Relaxed point defects in AgTi7Ga2 (P4/mmm)

Each is one defect in a periodic cell, named by the atoms that it adds and removes. Nearby atoms may have rearranged, and its site needn't be the most stable one. Unless it was free, the lattice is the bulk crystal's, which may come from another functional.

One Ti vacancy (Ag10Ga20Ti69), relaxed in PBEsol:
99
Lattice="7.9199 -3.9599 0 3.9599 7.9199 0 3.9599 19.7997 20.0988" pbc="T T T"
Ag 5.94 -1.977 0.001
Ag 3.959 0 0.016
Ag 7.917 0.006 0.001
Ag 1.979 1.978 0.002
Ag 5.934 1.983 0.011
Ag 9.9 1.98 0.003
Ag 3.956 3.954 0.006
Ag 7.923 3.966 0.006
Ag 5.945 5.937 0.012
Ag 3.963 7.914 0.001
Ti 5.946 0.004 2.143
Ti 3.94 1.973 2.145
Ti 7.921 2.011 2.113
Ti 1.967 3.955 2.136
Ti 5.94 3.959 2.14
Ti 9.912 3.965 2.136
Ti 3.959 5.908 2.113
Ti 7.94 5.946 2.145
Ti 11.88 5.939 2.097
Ti 5.933 7.916 2.144
Ga 3.955 7.892 4.031
Ga 11.886 7.947 4.031
Ti 5.953 1.976 4.069
Ga 3.938 3.941 4.056
Ga 7.944 3.978 4.056
Ti 1.981 5.94 4.076
Ti 5.929 5.943 4.069
Ti 9.964 5.952 4.087
Ga 7.921 7.92 4.068
Ti 5.878 9.888 4.087
Ti 5.941 3.96 6.08
Ti 9.952 4.016 6.078
Ti 3.93 5.896 6.084
Ti 7.912 5.958 6.076
Ti 5.891 7.944 6.078
Ti 9.95 7.895 6.079
Ti 7.929 9.881 6.076
Ti 11.911 9.944 6.084
Ti 5.89 11.824 6.077
Ti 5.928 5.942 8.05
Ti 9.952 5.953 8.018
Ga 7.92 7.92 8.035
Ti 5.887 9.886 8.017
Ga 7.895 11.857 8.045
Ga 11.905 11.902 8.045
Ti 5.94 13.859 8.037
Ga 3.955 7.903 8.06
Ti 9.912 9.897 8.05
Ga 3.966 11.895 8.06
Ti 5.927 7.921 10.032
Ti 9.913 7.919 10.031
Ti 7.897 9.896 10.026
Ti 5.925 11.869 10.037
Ti 9.899 11.88 10.032
Ti 11.902 13.863 10.026
Ti 5.955 15.85 10.038
Ti 3.96 9.9 10.073
Ti 7.91 13.835 10.055
Ti 3.97 13.884 10.055
Ti 9.897 9.903 12.029
Ga 3.959 11.886 12.039
Ga 7.915 11.874 12.033
Ga 11.883 11.886 12.033
Ti 5.94 13.86 12.044
Ti 9.902 13.857 12.029
Ga 7.921 15.834 12.039
Ga 11.88 15.84 12.024
Ti 5.943 17.823 12.047
Ti 9.896 17.815 12.048
Ti 9.899 11.881 14.013
Ti 3.955 13.863 14.014
Ti 7.923 13.858 14.015
Ti 11.877 13.86 14.013
Ti 5.941 15.838 14.02
Ti 9.901 15.835 14.015
Ti 7.919 17.82 14.021
Ti 11.881 17.819 14.013
Ti 5.936 19.803 14.015
Ti 9.898 19.802 14.02
Ti 9.9 13.859 16.044
Ti 5.939 17.819 16.041
Ti 9.9 17.82 16.04
Ti 13.856 17.821 16.041
Ti 9.898 21.78 16.041
Ga 3.958 15.839 16.054
Ga 7.92 15.84 16.055
Ga 11.879 15.839 16.054
Ga 7.918 19.801 16.053
Ga 11.879 19.801 16.054
Ti 9.901 15.84 17.98
Ti 3.963 17.819 17.979
Ti 7.92 17.823 17.975
Ti 11.879 17.82 17.977
Ti 5.941 19.799 17.979
Ti 9.898 19.801 17.979
Ti 13.858 19.8 17.98
Ti 7.917 21.778 17.977
Ti 11.878 21.782 17.979
Ti 9.899 23.759 17.982
